Relaxed structures from a DFT study of these cases:
- interstitial C in AuAl2 (Fm-3m)
- a neutral Al vacancy in AuAl2 (Fm-3m)
- C trapped at a vacancy of Al in AuAl2 (Fm-3m)
- a neutral Au vacancy in AuAl2 (Fm-3m)
- C trapped at a vacancy of Au in AuAl2 (Fm-3m)
- C migration by the interstitial mechanism in AuAl2 (Fm-3m)

They can include metastable forms, forms that only their symmetry keeps from distorting, and reference structures, such as a clean host or a free molecule. Many lattices were held, and may come from another functional. Learned potentials proposed many of the starting structures, and made any amorphous part.

A perfect crystal (AuAl2), loosely relaxed in r2SCAN+rVV10 with the lattice free:
{"group": "Fm-3m", "cell": {"a": 5.994}, "sites": [["Al", "8c", 0.25, 0.25, 0.25], ["Au", "4a", 0, 0, 0]]}

A supercell (64 Al, 32 Au and 1 C atoms), relaxed in r2SCAN:
97
Lattice="0 -12.0103 0 -12.0103 0 0 0 0 -12.0103" pbc="T T T"
Au -11.935 -6.025 -11.936
Au -6.084 -6.025 -11.936
Al -10.62 -4.283 -10.621
Al -7.399 -4.283 -10.62
Al -4.478 -1.485 -10.551
Al -1.53 -1.485 -10.551
Al -10.536 -10.549 -10.536
Al -7.484 -10.55 -10.536
Al -4.479 -10.528 -10.541
Al -1.529 -10.528 -10.541
Al -10.452 -7.644 -10.453
Al -7.568 -7.644 -10.452
Al -4.513 -7.516 -10.501
Al -1.496 -7.516 -10.501
Al -4.495 -4.503 -10.499
Al -1.514 -4.503 -10.499
Al -10.529 -1.438 -10.53
Al -7.49 -1.438 -10.53
Au -9.01 -11.996 -9.01
Au -5.951 -9.071 -9.01
Au -0.058 -9.071 -9.01
C -9.01 -7.433 -9.01
Au -3.005 -6.014 -9.01
Au -9.01 -5.344 -9.01
Au -5.954 -2.925 -9.01
Au -0.055 -2.926 -9.01
Au -3.004 -0.008 -9.01
Al -10.452 -7.643 -7.568
Al -7.567 -7.644 -7.568
Al -7.484 -10.55 -7.484
Al -10.536 -10.549 -7.484
Al -4.479 -10.528 -7.479
Al -1.529 -10.528 -7.479
Al -4.512 -7.516 -7.519
Al -1.497 -7.516 -7.519
Al -4.495 -4.503 -7.522
Al -1.514 -4.503 -7.522
Al -4.478 -1.485 -7.469
Al -1.53 -1.485 -7.469
Al -10.529 -1.438 -7.491
Al -7.49 -1.438 -7.491
Al -10.62 -4.283 -7.399
Al -7.399 -4.283 -7.4
Au -11.936 -6.025 -6.084
Au -6.084 -6.025 -6.085
Au -5.975 -12.007 -5.976
Au -0.034 -12.007 -5.976
Au -9.009 -9.071 -5.952
Au -3.004 -8.982 -6
Au -3.004 -3.041 -5.996
Au -9.009 -2.925 -5.954
Al -10.54 -10.528 -4.48
Al -7.478 -10.528 -4.48
Al -4.494 -10.5 -4.494
Al -1.515 -10.5 -4.494
Al -10.501 -7.516 -4.513
Al -7.518 -7.516 -4.513
Al -4.53 -7.485 -4.53
Al -1.479 -7.486 -4.53
Al -10.498 -4.503 -4.495
Al -7.521 -4.503 -4.495
Al -4.531 -4.541 -4.532
Al -1.478 -4.541 -4.531
Al -10.551 -1.485 -4.479
Al -7.468 -1.485 -4.479
Al -4.495 -1.525 -4.496
Al -1.513 -1.525 -4.496
Au -5.999 -8.981 -3.005
Au -0.01 -8.981 -3.005
Au -9.009 -6.015 -3.005
Au -3.004 -6.017 -3.005
Au -5.995 -3.041 -3.005
Au -0.014 -3.041 -3.005
Au -9.009 -0.008 -3.005
Au -3.004 -0.006 -3.005
Al -10.54 -10.528 -1.53
Al -7.479 -10.528 -1.53
Al -4.494 -10.5 -1.516
Al -1.515 -10.5 -1.516
Al -10.501 -7.516 -1.497
Al -7.519 -7.516 -1.497
Al -4.53 -7.485 -1.479
Al -1.479 -7.485 -1.48
Al -10.498 -4.503 -1.515
Al -7.521 -4.503 -1.515
Al -4.531 -4.541 -1.478
Al -1.478 -4.541 -1.478
Al -10.55 -1.485 -1.531
Al -7.468 -1.485 -1.531
Al -4.496 -1.524 -1.514
Al -1.513 -1.525 -1.514
Au -9.01 -9.071 -0.059
Au -9.009 -2.926 -0.056
Au -5.975 -12.007 -0.034
Au -0.033 -12.007 -0.034
Au -3.004 -8.982 -0.01
Au -3.004 -3.041 -0.015

A supercell (63 Al and 32 Au atoms), relaxed in r2SCAN:
95
Lattice="0 -12.0103 0 -12.0103 0 0 0 0 -12.0103" pbc="T T T"
Au -12.006 -12.007 -12.007
Au -6.012 -12.005 -12.005
Au -3.008 -9.001 -12.005
Au -12.004 -6.013 -12.005
Au -9 -3.009 -12.004
Au -3.006 -3.007 -12.007
Al -10.497 -10.497 -10.497
Al -7.506 -10.506 -10.506
Al -4.519 -10.494 -10.494
Al -1.513 -10.517 -10.517
Al -10.505 -7.506 -10.505
Al -7.506 -7.506 -10.511
Al -4.507 -7.506 -10.506
Al -1.501 -7.507 -10.501
Al -10.494 -4.519 -10.494
Al -7.506 -4.507 -10.505
Al -4.516 -4.516 -10.497
Al -1.488 -4.497 -10.517
Al -10.516 -1.514 -10.517
Al -7.506 -1.501 -10.501
Al -4.496 -1.489 -10.517
Al -1.501 -1.502 -10.512
Au -3.008 -12.005 -9.001
Au -6.009 -9.004 -9.004
Au -0.002 -9.017 -9.017
Au -9.003 -6.009 -9.004
Au -2.999 -5.996 -9.017
Au -12.004 -3.009 -9.001
Au -5.996 -2.999 -9.017
Au -9.016 -0.003 -9.017
Al -10.505 -10.506 -7.506
Al -7.506 -10.511 -7.507
Al -4.507 -10.506 -7.507
Al -1.501 -10.501 -7.507
Al -10.51 -7.506 -7.506
Al -7.506 -7.506 -7.507
Al -4.502 -7.506 -7.507
Al -1.501 -7.506 -7.507
Al -10.505 -4.507 -7.507
Al -7.506 -4.502 -7.507
Al -4.507 -4.507 -7.506
Al -1.501 -4.512 -7.506
Al -10.501 -1.502 -7.507
Al -7.506 -1.502 -7.507
Al -4.511 -1.502 -7.506
Al -1.501 -1.502 -7.507
Au -12.004 -12.005 -6.012
Au -9.003 -9.004 -6.01
Au -2.999 -9.017 -5.997
Au -6.009 -6.01 -6.009
Au -0.002 -5.997 -5.996
Au -9.016 -3 -5.997
Au -3.008 -3.009 -6.012
Au -5.996 -0.003 -5.997
Al -10.494 -10.494 -4.519
Al -7.506 -10.506 -4.507
Al -4.516 -10.497 -4.516
Al -1.488 -10.516 -4.497
Al -10.505 -7.507 -4.507
Al -7.506 -7.507 -4.502
Al -4.507 -7.507 -4.507
Al -1.501 -7.506 -4.512
Al -10.496 -4.516 -4.516
Al -7.506 -4.507 -4.507
Al -4.519 -4.519 -4.519
Al -1.513 -4.497 -4.496
Al -10.516 -1.489 -4.497
Al -7.506 -1.501 -4.512
Al -4.496 -1.513 -4.497
Al -1.5 -1.502 -4.502
Au -9.001 -12.004 -3.009
Au -3.007 -12.005 -3.007
Au -12.004 -9.001 -3.009
Au -5.996 -9.017 -2.999
Au -9.016 -5.997 -3
Au -3.008 -6.012 -3.009
Au -12.005 -3.007 -3.006
Au -6.012 -3.008 -3.009
Al -10.516 -10.517 -1.514
Al -7.506 -10.501 -1.501
Al -4.496 -10.517 -1.488
Al -1.501 -10.511 -1.502
Al -10.5 -7.507 -1.501
Al -7.506 -7.507 -1.501
Al -4.511 -7.506 -1.501
Al -1.501 -7.507 -1.502
Al -10.516 -4.497 -1.488
Al -7.506 -4.512 -1.501
Al -4.496 -4.497 -1.514
Al -1.5 -4.502 -1.502
Al -10.511 -1.502 -1.501
Al -7.507 -1.501 -1.501
Al -4.501 -1.501 -1.502
Au -9.016 -9.017 -0.003
Au -5.996 -5.996 -0.003

A supercell (63 Al, 32 Au and 1 C atoms), relaxed in r2SCAN:
96
Lattice="0 -12.0103 0 -12.0103 0 0 0 0 -12.0103" pbc="T T T"
Au -12.008 -11.994 -12.009
Au -8.998 -9.044 -12.001
Au -2.998 -8.937 -11.956
Au -11.977 -6.012 -11.979
Au -6.02 -6.002 -11.985
Au -2.995 -3.077 -11.953
Au -8.999 -2.982 -11.998
Al -1.493 -1.505 -10.551
Al -7.472 -10.552 -10.537
Al -10.495 -10.518 -10.496
Al -4.492 -10.515 -10.499
Al -1.513 -10.522 -10.494
Al -10.493 -7.529 -10.494
Al -7.508 -7.525 -10.502
Al -4.533 -7.497 -10.482
Al -1.461 -7.496 -10.476
Al -10.487 -4.507 -10.489
Al -7.515 -4.502 -10.497
Al -4.533 -4.528 -10.484
Al -1.457 -4.513 -10.494
Al -10.519 -1.49 -10.52
Al -7.477 -1.479 -10.535
Al -4.471 -1.501 -10.534
Au -11.999 -9.043 -9
Au -6.014 -9.045 -9.017
Au -9.002 -6.016 -9.003
Au -2.998 -6.006 -9.014
Au -11.997 -2.983 -9
Au -6.005 -2.979 -9.021
Au -9.003 -0.012 -9.005
Au -3.002 -0.007 -9.003
Al -10.535 -10.552 -7.474
Al -7.495 -10.531 -7.497
Al -4.495 -10.507 -7.516
Al -1.515 -10.516 -7.51
Al -10.501 -7.524 -7.509
Al -7.515 -7.54 -7.516
Al -4.534 -7.506 -7.533
Al -1.473 -7.498 -7.52
Al -10.496 -4.502 -7.515
Al -7.517 -4.496 -7.517
Al -4.546 -4.537 -7.536
Al -1.463 -4.532 -7.535
Al -10.533 -1.479 -7.478
Al -7.494 -1.489 -7.495
Al -4.5 -1.504 -7.517
Al -1.516 -1.51 -7.497
Au -3.009 -3.08 -6.086
Au -5.971 -12.006 -5.972
Au -9.016 -9.045 -6.014
Au -3.003 -8.954 -6.041
Au -11.984 -6.001 -6.02
Au -6.038 -6.021 -6.039
Au -9.019 -2.979 -6.005
Au -0.084 -0.028 -5.924
Al -4.584 -10.34 -4.585
Al -1.407 -10.314 -4.584
Al -4.585 -1.658 -4.587
Al -10.499 -10.514 -4.494
Al -7.515 -10.507 -4.496
Al -10.48 -7.496 -4.534
Al -7.532 -7.506 -4.535
Al -4.521 -7.464 -4.522
Al -1.486 -7.456 -4.514
Al -4.535 -4.563 -4.536
Al -10.483 -4.527 -4.534
Al -7.534 -4.536 -4.548
Al -1.495 -4.53 -4.519
Al -10.534 -1.5 -4.473
Al -7.515 -1.503 -4.5
Al -1.585 -1.631 -4.359
C -3.184 -1.444 -3.187
Au -6.039 -8.954 -3.005
Au -11.955 -8.937 -3
Au -9.011 -6.004 -3
Au -3.005 -5.998 -3.006
Au -11.953 -3.076 -2.996
Au -6.084 -3.079 -3.01
Au -9.003 -0.007 -3.003
Au -2.944 -11.434 -2.946
Al -4.354 -1.631 -1.587
Al -10.493 -10.522 -1.513
Al -7.508 -10.517 -1.517
Al -10.473 -7.496 -1.463
Al -7.519 -7.498 -1.474
Al -4.513 -7.456 -1.487
Al -1.488 -7.444 -1.49
Al -10.492 -4.512 -1.46
Al -7.533 -4.531 -1.465
Al -4.518 -4.53 -1.496
Al -1.478 -4.5 -1.479
Al -10.55 -1.504 -1.493
Al -7.496 -1.509 -1.518
Al -4.582 -10.315 -1.409
Al -1.363 -10.314 -1.365
Au -5.921 -0.028 -0.086

A supercell (63 Al, 32 Au and 1 C atoms), relaxed in r2SCAN:
96
Lattice="0 -12.0103 0 -12.0103 0 0 0 0 -12.0103" pbc="T T T"
Au -11.901 -11.974 -11.953
Au -3.003 -8.944 -11.951
Au -3.04 -3.113 -11.953
Au -6.07 0 -11.95
Al -10.481 -10.462 -10.467
Al -7.529 -10.476 -10.493
Al -4.526 -10.487 -10.481
Al -1.464 -10.501 -10.458
Al -10.498 -7.492 -10.519
Al -7.523 -7.49 -10.518
Al -4.537 -7.484 -10.493
Al -1.475 -7.478 -10.491
Al -10.513 -4.5 -10.54
Al -7.521 -4.515 -10.518
Al -4.551 -4.533 -10.466
Al -1.47 -4.513 -10.492
Al -10.501 -1.533 -10.492
Al -7.535 -1.528 -10.49
Al -4.511 -1.539 -10.457
Au -9.004 -12.001 -8.994
Au -3.012 -12.001 -9.022
Au -11.976 -8.961 -8.994
Au -6.038 -8.975 -9.011
Au -9.025 -5.988 -9.009
Au -3.012 -6.01 -8.994
Au -11.973 -3.04 -9.013
Au -6.052 -3.037 -8.993
Al -4.531 -10.482 -7.562
Al -1.483 -10.504 -7.576
Al -4.51 -1.52 -7.575
Al -1.489 -1.514 -7.614
Al -10.475 -10.457 -7.503
Al -7.538 -10.457 -7.513
Al -10.497 -7.489 -7.47
Al -7.524 -7.489 -7.483
Al -4.556 -7.476 -7.513
Al -1.465 -7.472 -7.511
Al -10.495 -4.518 -7.469
Al -7.524 -4.516 -7.471
Al -4.556 -4.539 -7.503
Al -1.478 -4.51 -7.535
Al -10.503 -1.525 -7.534
Al -7.541 -1.538 -7.511
Au -11.963 -12.005 -6.079
Au -6.051 -12.005 -6.095
Au -3.007 -8.963 -6.094
Au -3.008 -3.051 -6.079
Au -9.005 -8.987 -5.961
Au -12.009 -5.986 -5.972
Au -6.026 -6.008 -5.961
Au -9.026 -3.004 -5.972
Al -4.586 -10.428 -4.704
Al -1.423 -10.419 -4.721
Al -4.594 -1.579 -4.72
Al -1.413 -1.59 -4.732
Al -10.498 -10.515 -4.513
Al -7.511 -10.519 -4.511
Al -10.539 -7.524 -4.476
Al -7.48 -7.534 -4.465
Al -4.495 -7.503 -4.511
Al -1.519 -7.497 -4.514
Al -10.533 -4.479 -4.464
Al -7.49 -4.474 -4.476
Al -4.498 -4.515 -4.513
Al -1.52 -4.507 -4.503
Al -10.506 -1.483 -4.503
Al -7.515 -1.484 -4.514
Au -3.002 -0.002 -3.585
Au -5.923 -9.09 -2.982
Au -0.084 -9.089 -2.991
Au -9.008 -6.006 -2.995
Au -3.004 -6.004 -2.997
Au -5.925 -2.919 -2.991
Au -0.077 -2.926 -2.986
Au -9.009 0 -2.996
Al -10.495 -10.494 -1.522
Al -7.495 -10.518 -1.495
Al -10.533 -7.53 -1.53
Al -7.481 -7.533 -1.527
Al -4.495 -7.518 -1.495
Al -1.515 -7.516 -1.5
Al -10.526 -4.487 -1.527
Al -7.484 -4.481 -1.53
Al -4.519 -4.518 -1.522
Al -1.509 -4.495 -1.487
Al -10.518 -1.494 -1.487
Al -7.497 -1.488 -1.499
C -2.972 -0.032 -1.492
Al -4.431 -10.584 -1.364
Al -1.555 -10.58 -1.34
Al -4.434 -1.45 -1.339
Al -1.539 -1.465 -1.238
Au -9.012 -9.002 -0.027
Au -12.001 -6.014 -0.034
Au -6.012 -6.001 -0.027
Au -8.998 -3.012 -0.034

A supercell (63 Al, 32 Au and 1 C atoms), relaxed in r2SCAN:
96
Lattice="0 -12.0103 0 -12.0103 0 0 0 0 -12.0103" pbc="T T T"
Au -11.849 -11.945 -11.961
Au -3.067 -3.164 -11.961
Au -2.989 -8.899 -11.949
Au -6.114 -0.014 -11.949
Al -2.171 -0.832 -11.676
Al -7.534 -10.472 -10.486
Al -4.552 -10.461 -10.491
Al -10.446 -10.447 -10.463
Al -1.434 -10.411 -10.472
Al -10.491 -7.489 -10.518
Al -7.519 -7.494 -10.506
Al -4.542 -7.479 -10.486
Al -1.464 -7.449 -10.479
Al -4.566 -4.567 -10.463
Al -10.503 -4.51 -10.53
Al -7.525 -4.522 -10.518
Al -1.47 -4.504 -10.499
Al -4.602 -1.569 -10.472
Al -10.51 -1.532 -10.499
Al -7.564 -1.539 -10.479
Au -2.991 -0.012 -9.15
Au -9.005 -12.003 -8.992
Au -11.967 -8.964 -8.982
Au -6.032 -8.981 -8.996
Au -9.015 -5.998 -9.003
Au -3.011 -6.009 -8.992
Au -11.965 -3.049 -8.998
Au -6.049 -3.047 -8.982
Al -4.496 -10.517 -7.57
Al -1.504 -10.532 -7.579
Al -4.481 -1.499 -7.578
Al -1.499 -1.504 -7.607
Al -10.477 -10.474 -7.497
Al -7.523 -10.473 -7.504
Al -10.488 -7.494 -7.473
Al -7.515 -7.498 -7.484
Al -4.54 -7.491 -7.503
Al -1.477 -7.484 -7.504
Al -10.487 -4.527 -7.475
Al -7.519 -4.525 -7.473
Al -4.539 -4.536 -7.497
Al -1.484 -4.511 -7.528
Al -10.502 -1.52 -7.528
Al -7.529 -1.527 -7.504
Au -11.986 -12.008 -6.075
Au -3.002 -8.997 -6.09
Au -3.005 -3.027 -6.074
Au -6.017 -0.001 -6.091
Au -9.001 -8.996 -5.967
Au -12.006 -5.992 -5.979
Au -6.017 -6.012 -5.967
Au -9.021 -3.007 -5.979
Al -4.52 -10.493 -4.653
Al -1.476 -10.481 -4.662
Al -1.442 -1.561 -4.662
Al -4.532 -1.526 -4.663
Al -10.502 -10.519 -4.527
Al -7.486 -10.523 -4.528
Al -10.532 -7.531 -4.481
Al -7.468 -7.545 -4.47
Al -4.49 -7.528 -4.528
Al -1.519 -7.515 -4.531
Al -10.496 -4.517 -4.494
Al -7.482 -4.481 -4.481
Al -4.494 -4.511 -4.527
Al -1.526 -4.503 -4.509
Al -10.511 -1.477 -4.509
Al -7.498 -1.484 -4.531
Au -2.965 -0.04 -3.343
Au -8.996 -12.008 -3.029
Au -5.922 -9.091 -2.999
Au -0.074 -9.079 -3.007
Au -8.999 -6.014 -3.006
Au -3.005 -6.018 -3.029
Au -0.007 -2.996 -3.038
Au -5.934 -2.929 -3.007
Al -10.475 -10.496 -1.542
Al -7.506 -10.521 -1.512
Al -10.524 -7.528 -1.534
Al -7.48 -7.533 -1.542
Al -4.492 -7.507 -1.512
Al -1.511 -7.498 -1.517
Al -10.516 -4.497 -1.527
Al -7.486 -4.489 -1.534
Al -4.517 -4.538 -1.543
Al -1.509 -4.468 -1.511
Al -10.547 -1.493 -1.511
Al -7.516 -1.492 -1.518
Al -1.538 -10.593 -1.391
Al -4.421 -1.466 -1.391
Al -4.523 -10.49 -1.31
C -3.081 -11.933 -1.23
Au -8.999 -8.988 -0.031
Au -11.998 -6.011 -0.034
Au -6.025 -6.013 -0.031
Au -9.002 -3.015 -0.034

A supercell (63 Al, 32 Au and 1 C atoms), relaxed in r2SCAN:
96
Lattice="0 -12.0103 0 -12.0103 0 0 0 0 -12.0103" pbc="T T T"
Au -6.011 -12.006 -12.009
Al -10.627 -10.56 -10.63
Al -1.403 -10.522 -10.623
Al -7.516 -10.504 -10.519
Al -4.508 -10.499 -10.515
Al -10.506 -7.508 -10.507
Al -7.505 -7.504 -10.515
Al -4.516 -7.503 -10.511
Al -1.507 -7.503 -10.509
Al -10.507 -4.537 -10.508
Al -7.508 -4.499 -10.505
Al -4.507 -4.501 -10.511
Al -1.504 -4.542 -10.515
Al -10.527 -1.576 -10.527
Al -1.57 -1.61 -10.459
Al -7.496 -1.498 -10.517
Al -4.511 -1.488 -10.525
Au -9.093 -12.009 -9.095
Au -2.935 -11.986 -9.074
Au -6.012 -9.019 -9.01
Au 0 -9.016 -9.026
Au -9.005 -6.009 -9.006
Au -3.012 -6.009 -9.005
Au -5.998 -2.982 -9.012
Au 0.001 -2.999 -9.017
Al -10.517 -10.505 -7.518
Al -7.533 -10.533 -7.535
Al -4.489 -10.525 -7.53
Al -1.491 -10.502 -7.51
Al -10.514 -7.504 -7.507
Al -7.51 -7.511 -7.511
Al -4.506 -7.517 -7.505
Al -1.498 -7.509 -7.505
Al -10.504 -4.499 -7.509
Al -7.509 -4.492 -7.511
Al -4.509 -4.498 -7.511
Al -1.506 -4.501 -7.506
Al -10.515 -1.498 -7.497
Al -7.534 -1.475 -7.536
Al -4.49 -1.464 -7.528
Al -1.494 -1.488 -7.489
Au -12.007 -12.006 -6.013
Au -6.01 -12.006 -6.012
Au -9.008 -9.019 -6.014
Au -3 -9.026 -5.992
Au -6.012 -6.005 -6.014
Au 0 -5.99 -6.009
Au -9.009 -2.982 -6
Au -3.013 -2.984 -6.015
Al -10.513 -10.5 -4.51
Al -7.528 -10.525 -4.491
Al -4.496 -10.533 -4.498
Al -1.481 -10.521 -4.493
Al -10.509 -7.503 -4.519
Al -7.503 -7.517 -4.508
Al -4.513 -7.506 -4.514
Al -1.498 -7.495 -4.515
Al -10.509 -4.501 -4.509
Al -7.509 -4.498 -4.511
Al -4.519 -4.5 -4.52
Al -1.518 -4.499 -4.513
Al -10.523 -1.488 -4.512
Al -7.526 -1.464 -4.492
Al -4.487 -1.479 -4.489
Al -1.498 -1.5 -4.49
Au -5.991 -9.026 -3.002
Au -0.001 -9.003 -3.006
Au -9.003 -6.009 -3.014
Au -3.015 -6.005 -3.016
Au -6.014 -2.984 -3.015
Au -0.021 -3.02 -3.013
Au -9.072 -11.986 -2.937
Au -2.942 -0.005 -2.943
Al -10.457 -1.611 -1.572
Al -7.509 -10.502 -1.493
Al -4.492 -10.521 -1.482
Al -10.507 -7.502 -1.509
Al -7.504 -7.509 -1.499
Al -4.513 -7.496 -1.499
Al -1.505 -7.489 -1.507
Al -10.513 -4.542 -1.506
Al -7.504 -4.502 -1.508
Al -4.511 -4.499 -1.52
Al -1.504 -4.494 -1.506
Al -7.488 -1.488 -1.496
Al -4.489 -1.5 -1.499
Al -10.624 -10.522 -1.405
Al -1.422 -10.512 -1.421
Au -0.888 -1.182 -0.89
C -0.026 -11.214 -0.025
Au -9.024 -9.015 -0.001
Au -3.004 -9.003 -0.003
Au -6.006 -5.99 -0.002
Au -0.001 -6.01 -0.003
Au -9.015 -3 -0.001
Au -3.011 -3.02 -0.022

A supercell (64 Al and 31 Au atoms), relaxed in r2SCAN:
95
Lattice="0 -12.0103 0 -12.0103 0 0 0 0 -12.0103" pbc="T T T"
Al -10.572 -10.577 -10.573
Al -1.436 -10.574 -10.578
Al -10.568 -1.441 -10.565
Al -1.431 -1.437 -10.578
Al -7.503 -10.506 -10.506
Al -4.508 -10.506 -10.506
Al -10.506 -7.503 -10.506
Al -7.515 -7.514 -10.515
Al -4.497 -7.514 -10.515
Al -1.505 -7.503 -10.506
Al -10.507 -4.508 -10.505
Al -7.515 -4.496 -10.515
Al -4.497 -4.497 -10.515
Al -1.506 -4.508 -10.506
Al -7.503 -1.505 -10.506
Al -4.508 -1.505 -10.506
Au -6.005 -9.008 -9.007
Au 0 -9.034 -9.034
Au -9.008 -6.005 -9.007
Au -3.003 -6.006 -9.007
Au -6.006 -3.003 -9.007
Au -0.002 -2.98 -9.031
Au -9.031 0 -9.03
Au -2.977 -0.001 -9.035
Al -10.506 -10.506 -7.502
Al -7.514 -10.515 -7.513
Al -4.496 -10.517 -7.515
Al -1.505 -10.507 -7.503
Al -10.516 -7.515 -7.515
Al -7.506 -7.506 -7.506
Al -4.505 -7.507 -7.506
Al -1.494 -7.515 -7.515
Al -10.516 -4.497 -7.513
Al -7.507 -4.504 -7.505
Al -4.504 -4.504 -7.506
Al -1.496 -4.498 -7.513
Al -10.507 -1.505 -7.502
Al -7.514 -1.495 -7.513
Al -4.497 -1.494 -7.514
Al -1.505 -1.504 -7.503
Au -9.008 -9.007 -6.005
Au -3.003 -9.008 -6.006
Au -6.005 -6.005 -6.005
Au 0 -6.006 -6.005
Au -9.008 -3.002 -6.005
Au -3.003 -3.003 -6.005
Au -6.006 0.001 -6.005
Au 0 0 -6.005
Al -10.507 -10.506 -4.507
Al -7.516 -10.516 -4.495
Al -4.498 -10.514 -4.498
Al -1.506 -10.506 -4.508
Al -10.516 -7.514 -4.496
Al -7.507 -7.506 -4.504
Al -4.505 -7.507 -4.505
Al -1.496 -7.513 -4.497
Al -10.516 -4.497 -4.496
Al -7.507 -4.505 -4.504
Al -4.505 -4.504 -4.505
Al -1.495 -4.497 -4.497
Al -10.507 -1.505 -4.507
Al -7.515 -1.494 -4.495
Al -4.499 -1.496 -4.498
Al -1.505 -1.505 -4.508
Au -6.006 -9.007 -3.003
Au -0.002 -9.031 -2.979
Au -9.008 -6.006 -3.002
Au -3.004 -6.005 -3.004
Au -6.006 -3.004 -3.003
Au -0.001 -2.978 -2.978
Au -9.036 -0.001 -2.975
Au -2.982 0 -2.981
Al -7.504 -10.506 -1.504
Al -4.509 -10.506 -1.505
Al -10.507 -7.503 -1.504
Al -7.515 -7.514 -1.494
Al -4.498 -7.513 -1.495
Al -1.506 -7.502 -1.505
Al -10.506 -4.508 -1.505
Al -7.515 -4.497 -1.494
Al -4.498 -4.497 -1.495
Al -1.505 -4.509 -1.504
Al -7.504 -1.505 -1.504
Al -4.509 -1.505 -1.505
Al -10.577 -10.571 -1.438
Al -1.44 -10.574 -1.441
Al -10.582 -1.433 -1.429
Al -1.446 -1.439 -1.443
Au -9.033 -9.033 0.001
Au -2.98 -9.032 -0.001
Au -6.006 -6.005 0.001
Au 0 -6.005 0
Au -9.034 -2.978 -0.001
Au -2.979 -2.979 0
Au -6.005 0 0

A supercell (64 Al, 31 Au and 1 C atoms), relaxed in r2SCAN:
96
Lattice="0 -12.0103 0 -12.0103 0 0 0 0 -12.0103" pbc="T T T"
Au -2.947 -9.066 -12.005
Au -9.059 -2.952 -12.008
Au -2.95 -2.951 -12.004
C -0.235 -0.031 -11.737
Al -10.664 -1.396 -10.651
Al -10.65 -10.612 -10.646
Al -1.458 -10.612 -10.555
Al -7.504 -10.516 -10.517
Al -4.516 -10.514 -10.508
Al -10.517 -7.507 -10.514
Al -7.523 -7.519 -10.527
Al -4.496 -7.522 -10.528
Al -1.5 -7.5 -10.514
Al -10.517 -4.507 -10.513
Al -7.524 -4.495 -10.527
Al -4.498 -4.495 -10.527
Al -1.5 -4.517 -10.513
Al -7.504 -1.498 -10.517
Al -4.518 -1.501 -10.508
Al -1.464 -1.416 -10.544
Au -0.009 -9.064 -9.065
Au -0.008 -2.956 -9.06
Au -9.087 -0.003 -9.093
Au -6.01 -9.014 -9.014
Au -9.019 -6.007 -9.017
Au -3.002 -6.008 -9.012
Au -6.011 -3.002 -9.014
Au -2.995 -0.002 -9.019
Al -10.517 -10.514 -7.52
Al -7.529 -10.537 -7.533
Al -4.512 -10.517 -7.502
Al -1.506 -10.513 -7.499
Al -10.535 -7.519 -7.526
Al -7.509 -7.506 -7.515
Al -4.505 -7.51 -7.509
Al -1.487 -7.521 -7.517
Al -10.533 -4.497 -7.523
Al -7.511 -4.508 -7.514
Al -4.506 -4.505 -7.509
Al -1.488 -4.497 -7.515
Al -10.518 -1.501 -7.519
Al -7.53 -1.479 -7.533
Al -4.512 -1.498 -7.502
Al -1.506 -1.502 -7.496
Au -9.012 -9.01 -6.023
Au -3.001 -9.012 -6.004
Au -6.007 -6.006 -6.006
Au -0.003 -6.007 -6.002
Au -9.014 -3.004 -6.021
Au -3.001 -3.003 -6.004
Au -6.009 -0.003 -6.003
Au -0.002 -0.002 -6.012
Al -10.509 -10.511 -4.547
Al -7.503 -10.509 -4.512
Al -4.48 -10.536 -4.483
Al -1.497 -10.515 -4.512
Al -10.52 -7.519 -4.501
Al -7.508 -7.514 -4.506
Al -4.5 -7.506 -4.503
Al -1.489 -7.517 -4.491
Al -10.524 -4.492 -4.499
Al -7.506 -4.499 -4.507
Al -4.5 -4.507 -4.502
Al -1.487 -4.494 -4.489
Al -10.509 -1.502 -4.543
Al -7.503 -1.504 -4.51
Al -4.48 -1.48 -4.482
Al -1.497 -1.5 -4.511
Au -0.004 -9.055 -2.962
Au -5.992 -9.01 -3.001
Au -9.006 -6.004 -3.006
Au -2.998 -6.006 -2.993
Au -5.994 -3.003 -2.999
Au -0.005 -2.952 -2.956
Au -9.018 -0.001 -2.998
Au -2.92 -0.004 -2.927
Al -10.438 -10.474 -1.579
Al -10.45 -1.522 -1.564
Al -7.471 -10.511 -1.505
Al -4.496 -10.515 -1.497
Al -10.511 -7.482 -1.503
Al -7.514 -7.52 -1.491
Al -4.487 -7.52 -1.478
Al -1.5 -7.505 -1.498
Al -10.512 -4.527 -1.501
Al -7.514 -4.492 -1.488
Al -4.489 -4.495 -1.478
Al -1.5 -4.505 -1.496
Al -7.473 -1.501 -1.504
Al -4.495 -1.5 -1.496
Al -1.377 -10.597 -1.38
Al -1.36 -1.395 -1.351
Au -9.056 -9.059 0.001
Au -6.011 -6.008 0
Au -0.001 -6.007 -0.002
Au -6.003 -0.001 -0.003
